Relaxed surfaces of Sn2O3 (R-3)

Miller indices refer to the conventional cell with roughly a = 5.4 Å, c = 18.7 Å. A slab's termination, or an adsorbate's site, needn't be the most stable one. Unless it was free, the lattice is the bulk crystal's, which may come from another functional.

A (0001) slab (12 O and 8 Sn atoms), relaxed in r2SCAN+rVV10:
20
Lattice="5.3619 0 0 -2.6809 4.6435 0 0 0 25.5048" pbc="T T F"
Sn 0 0 7.152
O -0.93 1.614 8.229
O 1.749 3.031 8.229
O -0.819 4.642 8.229
Sn 2.681 1.548 9.332
Sn 0 3.096 9.337
O 3.501 0.003 10.437
O 0.933 1.611 10.437
O 3.609 3.03 10.437
Sn 0 0 11.516
Sn 0 3.096 13.988
O 1.753 0.065 15.067
O 4.429 1.485 15.067
O 1.861 3.093 15.067
Sn 0 0 16.168
Sn 2.681 1.548 16.173
O 3.613 0.064 17.276
O 0.93 1.482 17.276
O 3.5 3.097 17.276
Sn 0 3.096 18.353

A (0001) slab (18 O and 12 Sn atoms), relaxed in r2SCAN+rVV10 with the first 10 atoms held:
30
Lattice="5.3619 0 0 -2.6809 4.6435 0 0 0 32.3156" pbc="T T F"
Sn 0 3.096 13.951
O 1.747 0.076 15.03
O 4.422 1.475 15.03
O 1.873 3.092 15.03
Sn 0 0 16.155
Sn 2.681 1.548 16.161
O 3.62 0.073 17.286
O 0.934 1.472 17.286
O 3.488 3.099 17.286
Sn 0 3.096 18.365
Sn 0 0 7.152
O -0.93 1.614 8.229
O 1.749 3.031 8.229
O -0.819 4.642 8.229
Sn 2.681 1.548 9.332
Sn 0 3.096 9.337
O 3.501 0.003 10.437
O 0.933 1.611 10.437
O 3.609 3.03 10.437
Sn 0 0 11.516
Sn 2.681 1.548 20.799
O -0.82 1.545 21.878
O 1.753 3.161 21.878
O -0.933 4.581 21.878
Sn 0 0 22.984
Sn 0 3.096 22.979
O 0.819 1.549 24.086
O -1.749 3.16 24.086
O 0.93 4.578 24.086
Sn 2.681 1.548 25.163
